Relaxed structures from a DFT study of Ti on Si's site at the single Shockley stacking fault (3,1) on (0001) in SiC (P63mc); 4H polytype

They can include metastable forms, forms that only their symmetry keeps from distorting, and reference structures, such as a clean host or a free molecule. Many lattices were held, and may come from another functional. Learned potentials proposed many of the starting structures, and made any amorphous part.

A periodic cell with the fault and a point defect at one site (144 C, 143 Si and 1 Ti atoms), relaxed in r2SCAN:
288
Lattice="9.2277 -5.3276 0 0 10.6552 0 -1.538 -0.8879 30.2142" pbc="T T T"
Si 4.615 -2.664 0.003
Si 7.691 -2.664 0.003
Si 0.001 0 0.003
Si 3.077 0 0.003
Si 6.153 0 0.003
Si 1.539 2.664 0.003
Si 4.615 2.664 0.002
Si 7.69 2.664 0.003
Si 0.001 5.328 0.003
Si 3.077 5.328 0.003
Si 6.152 5.328 0.003
Si 1.539 7.992 0.003
C 4.615 -2.664 1.896
C 7.691 -2.664 1.896
C 0.001 0 1.896
C 3.077 0 1.896
C 6.153 0 1.896
C 1.539 2.664 1.896
C 4.615 2.664 1.896
C 7.691 2.664 1.896
C 0.001 5.328 1.896
C 3.077 5.328 1.896
C 6.153 5.328 1.896
C 1.539 7.992 1.896
Si 7.691 -4.44 2.519
Si 3.077 -1.776 2.519
Si 6.153 -1.776 2.519
Si 1.539 0.888 2.519
Si 4.615 0.888 2.519
Si 7.691 0.888 2.519
Si 0.001 3.552 2.519
Si 3.077 3.552 2.519
Si 6.153 3.552 2.519
Si 1.539 6.216 2.519
Si 4.615 6.216 2.519
Si 0.001 8.88 2.519
C 7.691 -4.439 4.406
C 3.077 -1.776 4.406
C 6.153 -1.776 4.406
C 1.539 0.888 4.406
C 4.615 0.888 4.406
C 7.691 0.888 4.406
C 0.001 3.552 4.406
C 3.077 3.552 4.406
C 6.153 3.552 4.406
C 1.539 6.216 4.406
C 4.615 6.216 4.406
C 0.001 8.88 4.406
Si 6.153 -3.552 5.036
Si 1.539 -0.888 5.036
Si 4.615 -0.888 5.036
Si 7.691 -0.888 5.036
Si 0.001 1.776 5.036
Si 3.077 1.776 5.036
Si 6.153 1.776 5.036
Si 1.539 4.44 5.036
Si 4.615 4.44 5.036
Si 7.691 4.44 5.036
Si 0.001 7.104 5.036
Si 3.077 7.104 5.036
C 6.152 -3.552 6.929
C 1.538 -0.888 6.929
C 4.615 -0.888 6.929
C 7.69 -0.888 6.929
C 0.001 1.776 6.929
C 3.077 1.776 6.929
C 6.152 1.776 6.929
C 1.539 4.44 6.929
C 4.614 4.44 6.929
C 7.69 4.44 6.929
C 0.001 7.103 6.929
C 3.077 7.103 6.929
Si 7.69 -4.44 7.552
Si 3.077 -1.776 7.552
Si 6.152 -1.776 7.552
Si 1.539 0.888 7.552
Si 4.614 0.888 7.552
Si 7.69 0.888 7.552
Si 0.001 3.552 7.552
Si 3.077 3.552 7.552
Si 6.152 3.552 7.552
Si 1.539 6.215 7.552
Si 4.614 6.215 7.552
Si 0.001 8.879 7.552
C 7.691 -4.44 9.439
C 3.076 -1.776 9.439
C 6.152 -1.776 9.439
C 1.539 0.888 9.439
C 4.614 0.888 9.44
C 7.69 0.888 9.439
C 0.001 3.551 9.439
C 3.076 3.551 9.439
C 6.152 3.552 9.439
C 1.539 6.215 9.439
C 4.614 6.215 9.439
C 0 8.879 9.439
Si 4.614 -2.664 10.069
Si 7.691 -2.664 10.069
Si 0.001 0 10.07
Si 3.076 0 10.07
Si 6.152 0 10.07
Si 1.539 2.664 10.07
Si 4.614 2.664 10.07
Si 7.69 2.664 10.069
Si 0.001 5.327 10.069
Si 3.077 5.327 10.07
Si 6.152 5.328 10.069
Si 1.539 7.992 10.069
C 4.615 -2.663 11.962
C 7.691 -2.664 11.962
C 0.002 0 11.964
C 3.077 0 11.964
C 6.152 0 11.964
C 1.539 2.664 11.964
C 4.614 2.664 11.964
C 7.69 2.664 11.962
C 0.001 5.327 11.962
C 3.077 5.327 11.964
C 6.152 5.327 11.962
C 1.539 7.992 11.962
Si 7.69 -4.44 12.585
Si 3.077 -1.776 12.586
Si 6.153 -1.776 12.585
Si 1.54 0.889 12.588
Si 4.614 0.889 12.588
Si 7.691 0.887 12.585
Si 0.001 3.552 12.586
Si 3.077 3.551 12.588
Si 6.153 3.552 12.586
Si 1.539 6.216 12.585
Si 4.615 6.216 12.585
Si 0 8.879 12.585
C 7.689 -4.441 14.472
C 3.077 -1.776 14.474
C 6.155 -1.776 14.472
C 1.54 0.888 14.479
C 4.614 0.889 14.478
C 7.692 0.887 14.472
C 0.001 3.552 14.473
C 3.077 3.551 14.479
C 6.153 3.552 14.473
C 1.54 6.218 14.472
C 4.615 6.218 14.472
C 0 8.879 14.472
Si 6.153 -3.552 15.098
Si 1.537 -0.89 15.097
Si 4.618 -0.89 15.097
Si 7.692 -0.888 15.1
Si -0.002 1.775 15.097
Si 3.077 1.776 15.11
Si 6.156 1.775 15.096
Si 1.538 4.443 15.096
Si 4.616 4.443 15.097
Si 7.69 4.439 15.1
Si 0.001 7.103 15.098
Si 3.077 7.104 15.1
C 6.152 -3.552 16.985
C 1.532 -0.893 16.981
C 4.621 -0.893 16.981
C 7.691 -0.888 16.989
C -0.007 1.773 16.981
C 3.077 1.776 17.017
C 6.16 1.773 16.981
C 1.537 4.447 16.981
C 4.616 4.448 16.981
C 7.69 4.439 16.989
C 0.001 7.103 16.985
C 3.077 7.104 16.988
Si 4.616 -2.668 17.62
Si 7.686 -2.664 17.62
Si 0 -0.001 17.618
Si 3.077 -0.027 17.609
Si 6.153 -0.001 17.618
Si 1.515 2.677 17.609
Si 4.638 2.677 17.609
Si 7.695 2.664 17.62
Si -0.001 5.331 17.62
Si 3.077 5.328 17.618
Si 6.155 5.331 17.62
Si 1.537 7.987 17.62
C 4.621 -2.683 19.514
C 7.67 -2.661 19.513
C 3.076 -0.13 19.473
C 0.001 0 19.513
C 6.151 0 19.513
C 1.426 2.728 19.473
C 4.726 2.728 19.473
C 7.709 2.666 19.514
C -0.013 5.342 19.513
C 3.076 5.326 19.513
C 6.164 5.342 19.514
C 1.531 7.972 19.513
Si 6.152 -3.552 20.147
Si 1.528 -0.913 20.143
Si 4.623 -0.913 20.143
Si 7.688 -0.888 20.143
Si -0.026 1.779 20.143
Ti 3.076 1.776 20.09
Si 6.177 1.779 20.143
Si 7.691 4.44 20.143
Si 1.522 4.459 20.143
Si 4.63 4.459 20.143
Si 0 7.103 20.147
Si 3.076 7.101 20.143
C 6.151 -3.553 22.041
C 1.536 -0.894 22.038
C 4.615 -0.893 22.038
C 7.689 -0.889 22.037
C -0.005 1.776 22.038
C 6.156 1.776 22.038
C 1.534 4.443 22.038
C 4.616 4.442 22.038
C 7.689 4.439 22.038
C -0.001 7.103 22.041
C 3.075 7.102 22.037
C 3.075 1.775 22.106
Si 4.613 -2.667 22.665
Si 7.687 -2.663 22.665
Si -0.001 -0.001 22.662
Si 3.075 -0.01 22.668
Si 6.152 -0.001 22.662
Si 1.53 2.667 22.668
Si 4.621 2.667 22.668
Si 7.692 2.664 22.665
Si -0.003 5.328 22.665
Si 3.075 5.327 22.662
Si 6.153 5.328 22.665
Si 1.537 7.988 22.665
C 6.151 -0.001 24.55
C 3.075 5.326 24.55
C 4.613 -2.666 24.552
C 7.688 -2.663 24.552
C 0 -0.001 24.55
C 3.075 -0.008 24.557
C 1.531 2.667 24.557
C 4.619 2.667 24.557
C 7.69 2.664 24.552
C -0.002 5.327 24.552
C 6.153 5.327 24.552
C 1.538 7.989 24.552
Si 7.69 -4.439 25.182
Si 3.076 -1.78 25.186
Si 6.15 -1.776 25.182
Si 1.538 0.887 25.182
Si 4.613 0.887 25.182
Si 7.689 0.888 25.182
Si -0.004 3.553 25.186
Si 3.076 3.551 25.182
Si 6.155 3.553 25.186
Si 1.537 6.214 25.182
Si 4.614 6.214 25.182
Si 0.001 8.879 25.182
C 7.69 -4.44 27.076
C 3.076 -1.778 27.079
C 6.151 -1.776 27.076
C 1.538 0.887 27.076
C 4.614 0.888 27.076
C 7.689 0.888 27.076
C -0.002 3.552 27.079
C 3.076 3.551 27.076
C 6.153 3.552 27.079
C 1.538 6.214 27.076
C 4.614 6.214 27.076
C 0.001 8.879 27.076
Si 4.614 -2.665 27.7
Si 7.689 -2.664 27.7
Si 0 0 27.699
Si 3.076 -0.001 27.699
Si 6.151 0 27.699
Si 1.538 2.663 27.699
Si 4.614 2.664 27.699
Si 7.69 2.664 27.7
Si -0.001 5.328 27.7
Si 3.076 5.327 27.699
Si 6.152 5.328 27.7
Si 1.538 7.99 27.7
C 4.615 -2.664 29.587
C 7.69 -2.664 29.587
C 0.001 0 29.587
C 3.077 0 29.587
C 6.153 0 29.587
C 1.539 2.664 29.587
C 4.615 2.664 29.587
C 7.691 2.664 29.587
C 0.001 5.328 29.587
C 3.077 5.328 29.587
C 6.152 5.328 29.587
C 1.539 7.991 29.587

A periodic cell with the fault and a point defect at one site (144 C, 143 Si and 1 Ti atoms), relaxed in r2SCAN:
288
Lattice="9.2277 -5.3276 0 0 10.6552 0 -1.538 -0.8879 30.2142" pbc="T T T"
Si 4.617 -2.666 -0.001
Si 6.157 0.001 -0.001
Si 9.227 0.004 -0.001
Si 7.689 2.661 -0.001
Si 3.079 5.332 -0.001
Si 6.148 5.329 -0.001
C 4.626 -2.677 1.894
C 7.691 -2.663 1.892
C 3.188 -0.063 1.85
C 6.171 -0.002 1.894
C 4.614 2.664 1.891
C 7.679 2.65 1.894
C 1.539 2.793 1.85
C -0.006 5.346 1.894
C 3.084 5.346 1.894
C 6.134 5.326 1.894
C 9.118 5.265 1.851
C 1.539 7.993 1.892
Si 7.666 -4.441 2.518
Si 3.091 -1.795 2.518
Si 6.154 -1.776 2.518
Ti 1.539 0.889 2.463
Si 4.639 0.887 2.518
Si 7.691 0.889 2.522
Si -0.01 3.575 2.518
Si 3.087 3.575 2.518
Si 6.151 3.552 2.518
Si 1.539 6.218 2.518
Si 4.615 6.217 2.522
Si -0.014 8.86 2.518
C 7.687 -4.439 4.407
C 3.078 -1.779 4.407
C 6.152 -1.776 4.407
C 4.618 0.889 4.407
C 7.69 0.888 4.409
C -0.002 3.555 4.407
C 3.078 3.555 4.407
C 6.152 3.552 4.407
C 1.538 6.216 4.407
C 4.614 6.216 4.409
C -0.001 8.876 4.407
C 1.538 0.888 4.487
Si 6.15 -3.551 5.04
Si 1.538 -0.895 5.046
Si 4.614 -0.888 5.038
Si 7.688 -0.886 5.04
Si -0.006 1.78 5.046
Si 3.083 1.78 5.046
Si 6.154 1.777 5.04
Si 1.538 4.44 5.038
Si 4.616 4.442 5.04
Si 7.69 4.44 5.038
Si 0 7.102 5.04
Si 3.076 7.102 5.04
C 6.15 -3.551 6.933
C 1.538 -0.896 6.941
C 4.613 -0.888 6.932
C 7.688 -0.887 6.933
C -0.007 1.78 6.941
C 3.083 1.78 6.941
C 6.153 1.776 6.933
C 1.538 4.438 6.932
C 4.615 4.44 6.933
C 7.69 4.44 6.933
C 0 7.102 6.933
C 3.076 7.101 6.933
Si 7.687 -4.439 7.559
Si 3.076 -1.779 7.559
Si 6.151 -1.776 7.557
Si 1.538 0.888 7.551
Si 4.616 0.888 7.559
Si 7.689 0.888 7.557
Si -0.002 3.553 7.559
Si 3.077 3.553 7.559
Si 6.152 3.552 7.557
Si 1.538 6.214 7.557
Si 4.614 6.215 7.557
Si -0.001 8.877 7.559
C 7.688 -4.441 9.446
C 3.077 -1.777 9.445
C 6.152 -1.776 9.444
C 1.538 0.887 9.442
C 4.615 0.887 9.446
C 7.69 0.887 9.444
C 0 3.553 9.445
C 3.076 3.552 9.446
C 6.151 3.551 9.444
C 1.538 6.215 9.444
C 4.614 6.215 9.444
C -0.001 8.878 9.445
Si 4.614 -2.664 10.075
Si 7.69 -2.664 10.074
Si 0 0 10.074
Si 3.076 0 10.074
Si 6.152 -0.001 10.075
Si 1.538 2.663 10.074
Si 4.614 2.663 10.075
Si 7.689 2.663 10.075
Si 0 5.328 10.075
Si 3.076 5.328 10.075
Si 6.151 5.327 10.075
Si 1.538 7.991 10.074
C 4.614 -2.664 11.968
C 7.69 -2.664 11.968
C 0 -0.001 11.967
C 3.076 0 11.968
C 6.152 -0.001 11.969
C 1.538 2.663 11.968
C 4.614 2.663 11.968
C 7.69 2.663 11.969
C 0 5.327 11.969
C 3.076 5.328 11.969
C 6.152 5.327 11.969
C 1.538 7.991 11.968
Si 7.69 -4.44 12.591
Si 3.076 -1.776 12.591
Si 6.152 -1.777 12.592
Si 1.538 0.887 12.591
Si 4.614 0.887 12.591
Si 7.69 0.887 12.592
Si 0 3.551 12.591
Si 3.076 3.551 12.591
Si 6.152 3.551 12.592
Si 1.538 6.215 12.592
Si 4.614 6.215 12.592
Si 0 8.879 12.591
C 7.69 -4.44 14.479
C 3.077 -1.776 14.479
C 6.152 -1.776 14.48
C 1.539 0.888 14.479
C 4.614 0.888 14.479
C 7.69 0.888 14.48
C 0.001 3.552 14.479
C 3.076 3.552 14.479
C 6.152 3.552 14.48
C 1.538 6.216 14.48
C 4.614 6.216 14.48
C 0.001 8.879 14.479
Si 6.152 -3.552 15.104
Si 1.538 -0.888 15.104
Si 4.614 -0.888 15.104
Si 7.69 -0.888 15.104
Si 0.001 1.776 15.104
Si 3.076 1.776 15.104
Si 6.152 1.776 15.105
Si 1.538 4.44 15.104
Si 4.614 4.44 15.105
Si 7.69 4.44 15.104
Si 0 7.104 15.104
Si 3.076 7.104 15.104
C 6.152 -3.551 16.992
C 1.539 -0.888 16.992
C 4.615 -0.888 16.992
C 7.691 -0.888 16.992
C 0.001 1.776 16.992
C 3.077 1.776 16.992
C 6.152 1.776 16.992
C 1.539 4.44 16.992
C 4.614 4.44 16.992
C 7.69 4.44 16.992
C 0.001 7.104 16.992
C 3.076 7.104 16.992
Si 4.614 -2.663 17.622
Si 7.69 -2.664 17.622
Si 0.001 0 17.622
Si 3.076 0 17.621
Si 6.153 0 17.622
Si 1.539 2.664 17.622
Si 4.614 2.664 17.622
Si 7.69 2.664 17.621
Si 0.001 5.328 17.622
Si 3.076 5.328 17.622
Si 6.152 5.328 17.621
Si 1.538 7.992 17.622
C 4.614 -2.663 19.514
C 7.69 -2.664 19.514
C 0 0 19.514
C 3.076 0 19.514
C 6.152 0 19.514
C 1.538 2.664 19.514
C 4.614 2.664 19.514
C 7.69 2.664 19.514
C 0 5.328 19.514
C 3.076 5.328 19.514
C 6.152 5.328 19.514
C 1.538 7.992 19.514
Si 6.152 -3.552 20.142
Si 1.538 -0.888 20.143
Si 4.614 -0.888 20.142
Si 7.69 -0.888 20.142
Si 0 1.776 20.143
Si 3.076 1.776 20.142
Si 6.152 1.776 20.142
Si 1.538 4.44 20.142
Si 4.614 4.44 20.142
Si 7.69 4.44 20.142
Si 0 7.104 20.142
Si 3.076 7.104 20.142
C 6.151 -3.552 22.035
C 1.537 -0.888 22.035
C 4.613 -0.887 22.035
C 7.689 -0.888 22.035
C -0.001 1.776 22.035
C 3.075 1.776 22.035
C 6.152 1.776 22.035
C 1.537 4.44 22.035
C 4.614 4.44 22.034
C 7.689 4.44 22.035
C -0.001 7.104 22.035
C 3.075 7.104 22.035
Si 4.613 -2.663 22.658
Si 7.689 -2.664 22.659
Si -0.001 0 22.659
Si 3.075 0 22.659
Si 6.151 0 22.658
Si 1.537 2.664 22.659
Si 4.613 2.664 22.658
Si 7.689 2.664 22.659
Si -0.001 5.328 22.658
Si 3.075 5.328 22.658
Si 6.151 5.328 22.659
Si 1.537 7.992 22.659
C 4.613 -2.663 24.544
C 7.689 -2.664 24.546
C -0.001 0.001 24.546
C 3.075 0.001 24.546
C 6.151 0.001 24.544
C 1.537 2.664 24.546
C 4.614 2.665 24.544
C 7.689 2.664 24.546
C -0.001 5.328 24.544
C 3.075 5.328 24.544
C 6.151 5.329 24.546
C 1.537 7.992 24.546
Si 7.69 -4.439 25.177
Si 3.076 -1.775 25.175
Si 6.15 -1.775 25.174
Si 1.537 0.888 25.178
Si 4.614 0.889 25.174
Si 7.689 0.888 25.174
Si -0.001 3.553 25.175
Si 3.076 3.553 25.174
Si 6.151 3.552 25.175
Si 1.537 6.215 25.174
Si 4.613 6.217 25.174
Si 0 8.881 25.177
C 7.69 -4.439 27.073
C 3.076 -1.775 27.069
C 6.149 -1.774 27.067
C 1.537 0.888 27.073
C 4.616 0.89 27.067
C 7.69 0.886 27.067
C 0 3.552 27.069
C 3.078 3.553 27.067
C 6.152 3.553 27.068
C 1.537 6.214 27.067
C 4.612 6.218 27.067
C 0 8.881 27.073
Si 4.613 -2.662 27.693
Si 7.687 -2.661 27.689
Si 0 0.001 27.702
Si 3.08 0.002 27.689
Si 6.152 0.001 27.692
Si 1.541 2.667 27.689
Si 4.615 2.665 27.693
Si 7.689 2.661 27.689
Si 0 5.327 27.693
Si 3.076 5.329 27.692
Si 6.148 5.33 27.689
Si 1.539 7.989 27.689
C 4.614 -2.662 29.582
C 7.684 -2.658 29.573
C 0.001 0.001 29.607
C 3.084 0.004 29.573
C 6.153 0.001 29.579
C 1.545 2.67 29.573
C 4.616 2.666 29.582
C 7.69 2.657 29.573
C 0.001 5.328 29.582
C 3.077 5.329 29.578
C 6.145 5.332 29.573
C 1.54 7.984 29.573
Si 6.152 -3.55 30.211
Si 1.562 -0.9 30.2
Si 0.001 1.804 30.2
Si 3.078 1.777 30.21
Si 7.667 4.427 30.201
Si 0.001 7.103 30.211

A periodic cell with the fault and a point defect at one site (144 C, 143 Si and 1 Ti atoms), relaxed in r2SCAN:
288
Lattice="9.2277 -5.3276 0 0 10.6552 0 -1.538 -0.8879 30.2142" pbc="T T T"
Si 4.613 -2.662 0.001
Si 7.676 -2.647 0
Ti 0.001 0.001 -0.001
Si 3.098 0.005 -0.001
Si 6.153 0.001 0.001
Si 7.684 2.644 0
Si 1.553 2.681 0
Si 4.617 2.666 0
Si 0.001 5.327 0.001
Si 3.077 5.328 0.001
Si 6.132 5.333 0
Si 1.546 7.972 0
C 4.615 -2.663 1.896
C 7.688 -2.661 1.897
C 3.081 0.003 1.897
C 6.153 0.001 1.897
C 1.542 2.667 1.897
C 4.615 2.665 1.896
C 7.691 2.661 1.897
C 0.001 5.328 1.896
C 3.077 5.329 1.897
C 6.15 5.33 1.898
C 1.54 7.989 1.897
C 0.001 0.001 1.999
Si 7.68 -4.432 2.537
Si 3.077 -1.775 2.52
Si 6.151 -1.773 2.523
Si 1.55 0.895 2.537
Si 4.618 0.89 2.523
Si 7.691 0.886 2.523
Si 0.001 3.553 2.52
Si 3.079 3.554 2.523
Si 6.153 3.553 2.52
Si 1.539 6.214 2.523
Si 4.612 6.218 2.522
Si 0.001 8.868 2.537
C 7.682 -4.434 4.422
C 3.076 -1.775 4.408
C 6.151 -1.775 4.41
C 1.547 0.893 4.422
C 4.616 0.89 4.41
C 7.691 0.887 4.41
C 0.001 3.552 4.408
C 3.079 3.553 4.41
C 6.153 3.553 4.408
C 1.538 6.214 4.41
C 4.613 6.218 4.41
C 0.001 8.871 4.422
Si 6.148 -3.548 5.047
Si 1.539 -0.888 5.043
Si 4.614 -0.886 5.04
Si 7.69 -0.889 5.04
Si 0.001 1.777 5.043
Si 3.081 1.779 5.047
Si 6.154 1.777 5.04
Si 1.539 4.439 5.04
Si 4.615 4.442 5.04
Si 7.69 4.44 5.043
Si 0.001 7.099 5.047
Si 3.075 7.104 5.04
C 6.149 -3.55 6.938
C 1.538 -0.888 6.935
C 4.613 -0.887 6.934
C 7.689 -0.889 6.934
C 0 1.776 6.935
C 3.078 1.777 6.938
C 6.153 1.776 6.934
C 1.538 4.439 6.934
C 4.614 4.44 6.934
C 7.689 4.44 6.935
C 0 7.101 6.938
C 3.075 7.104 6.934
Si 7.689 -4.439 7.557
Si 3.075 -1.776 7.557
Si 6.151 -1.775 7.558
Si 1.539 0.889 7.558
Si 4.615 0.888 7.558
Si 7.689 0.887 7.558
Si 0 3.552 7.558
Si 3.077 3.553 7.558
Si 6.152 3.552 7.557
Si 1.538 6.214 7.558
Si 4.612 6.216 7.558
Si 0 8.879 7.558
C 7.69 -4.44 9.444
C 3.076 -1.776 9.444
C 6.152 -1.775 9.445
C 1.538 0.888 9.444
C 4.614 0.888 9.445
C 7.689 0.888 9.445
C 0 3.552 9.444
C 3.076 3.552 9.445
C 6.152 3.552 9.444
C 1.538 6.215 9.445
C 4.613 6.215 9.445
C 0 8.879 9.444
Si 4.614 -2.664 10.074
Si 7.69 -2.664 10.074
Si 0 0 10.074
Si 3.076 0 10.074
Si 6.152 0 10.075
Si 1.538 2.664 10.074
Si 4.614 2.664 10.074
Si 7.69 2.664 10.074
Si 0 5.328 10.074
Si 3.076 5.328 10.075
Si 6.152 5.328 10.074
Si 1.538 7.991 10.074
C 4.614 -2.664 11.967
C 7.69 -2.664 11.967
C 0 0 11.967
C 3.076 0 11.967
C 6.152 0 11.968
C 1.538 2.664 11.967
C 4.614 2.664 11.967
C 7.69 2.664 11.967
C 0 5.328 11.967
C 3.076 5.328 11.968
C 6.152 5.328 11.967
C 1.538 7.991 11.967
Si 7.69 -4.44 12.59
Si 3.076 -1.776 12.59
Si 6.152 -1.776 12.591
Si 1.538 0.888 12.59
Si 4.614 0.888 12.591
Si 7.69 0.888 12.591
Si 0 3.552 12.59
Si 3.076 3.552 12.59
Si 6.152 3.552 12.59
Si 1.538 6.216 12.591
Si 4.614 6.216 12.59
Si 0 8.879 12.59
C 7.69 -4.439 14.478
C 3.076 -1.775 14.478
C 6.152 -1.775 14.478
C 1.539 0.888 14.478
C 4.614 0.888 14.478
C 7.69 0.888 14.478
C 0.001 3.552 14.478
C 3.076 3.552 14.478
C 6.152 3.552 14.478
C 1.538 6.216 14.478
C 4.614 6.216 14.478
C 0.001 8.88 14.478
Si 6.152 -3.551 15.102
Si 1.538 -0.887 15.102
Si 4.614 -0.887 15.103
Si 7.69 -0.888 15.102
Si 0.001 1.776 15.102
Si 3.076 1.776 15.102
Si 6.152 1.776 15.102
Si 1.538 4.44 15.102
Si 4.614 4.44 15.102
Si 7.69 4.44 15.102
Si 0 7.104 15.102
Si 3.076 7.104 15.102
C 6.152 -3.551 16.99
C 1.538 -0.887 16.99
C 4.614 -0.887 16.99
C 7.69 -0.887 16.99
C 0.001 1.777 16.989
C 3.077 1.777 16.989
C 6.152 1.777 16.99
C 1.538 4.44 16.99
C 4.614 4.44 16.99
C 7.69 4.44 16.99
C 0.001 7.104 16.99
C 3.076 7.104 16.99
Si 4.614 -2.663 17.619
Si 7.69 -2.663 17.619
Si 0 0.001 17.619
Si 3.076 0.001 17.619
Si 6.152 0.001 17.619
Si 1.538 2.664 17.619
Si 4.614 2.664 17.619
Si 7.69 2.664 17.619
Si 0 5.328 17.619
Si 3.076 5.328 17.619
Si 6.152 5.328 17.619
Si 1.538 7.992 17.619
C 4.614 -2.664 19.511
C 7.69 -2.663 19.511
C 0 0 19.511
C 3.076 0.001 19.511
C 6.152 0.001 19.511
C 1.538 2.664 19.511
C 4.614 2.664 19.511
C 7.69 2.664 19.511
C 0 5.328 19.511
C 3.076 5.328 19.511
C 6.152 5.328 19.511
C 1.538 7.992 19.511
Si 6.152 -3.551 20.14
Si 1.538 -0.888 20.14
Si 4.614 -0.888 20.139
Si 7.69 -0.888 20.139
Si 0 1.776 20.14
Si 3.076 1.776 20.139
Si 6.152 1.776 20.14
Si 1.538 4.44 20.138
Si 4.614 4.44 20.14
Si 7.69 4.44 20.14
Si 0 7.104 20.14
Si 3.076 7.104 20.139
C 6.152 -3.551 22.032
C 1.538 -0.888 22.032
C 4.614 -0.888 22.03
C 7.69 -0.888 22.032
C 0 1.776 22.032
C 3.076 1.776 22.032
C 6.152 1.776 22.032
C 1.538 4.44 22.029
C 4.614 4.44 22.032
C 7.69 4.44 22.032
C 0 7.104 22.032
C 3.076 7.104 22.032
Si 4.613 -2.662 22.655
Si 7.69 -2.663 22.656
Si 0 0 22.656
Si 3.077 0 22.654
Si 6.151 0 22.655
Si 1.538 2.665 22.654
Si 4.614 2.664 22.656
Si 7.69 2.664 22.656
Si 0.001 5.327 22.654
Si 3.075 5.328 22.654
Si 6.152 5.328 22.656
Si 1.538 7.992 22.656
C 4.613 -2.661 24.541
C 7.69 -2.663 24.543
C 0.001 0.001 24.543
C 3.078 0 24.54
C 6.151 -0.001 24.54
C 1.539 2.666 24.54
C 4.614 2.664 24.543
C 7.69 2.663 24.543
C 0.002 5.326 24.54
C 3.074 5.328 24.54
C 6.151 5.329 24.543
C 1.538 7.992 24.543
Si 7.69 -4.438 25.173
Si 3.076 -1.774 25.174
Si 6.152 -1.776 25.174
Si 1.543 0.891 25.167
Si 4.615 0.888 25.174
Si 7.69 0.883 25.167
Si 0.001 3.551 25.174
Si 3.077 3.553 25.174
Si 6.151 3.552 25.173
Si 1.537 6.216 25.174
Si 4.609 6.219 25.167
Si 0.001 8.879 25.173
C 7.691 -4.439 27.067
C 3.075 -1.773 27.069
C 6.152 -1.778 27.069
C 1.549 0.895 27.055
C 4.618 0.889 27.069
C 7.691 0.877 27.054
C 0.002 3.549 27.069
C 3.079 3.555 27.069
C 6.153 3.553 27.067
C 1.536 6.217 27.069
C 4.604 6.222 27.055
C 0.001 8.88 27.067
Si 4.611 -2.661 27.693
Si 7.691 -2.664 27.695
Si 0.013 0.008 27.677
Si 3.08 0.003 27.693
Si 6.153 -0.003 27.693
Si 1.543 2.666 27.693
Si 4.616 2.665 27.694
Si 7.691 2.65 27.677
Si 0.001 5.324 27.693
Si 3.073 5.331 27.693
Si 6.14 5.336 27.677
Si 1.538 7.993 27.695
C 0.095 0.055 29.546
C 7.691 2.555 29.546
C 6.058 5.383 29.546
C 4.604 -2.651 29.583
C 7.691 -2.664 29.584
C 3.093 0.005 29.583
C 6.148 -0.015 29.583
C 1.55 2.676 29.583
C 4.616 2.665 29.584
C 0.006 5.313 29.583
C 3.061 5.332 29.583
C 1.538 7.993 29.584
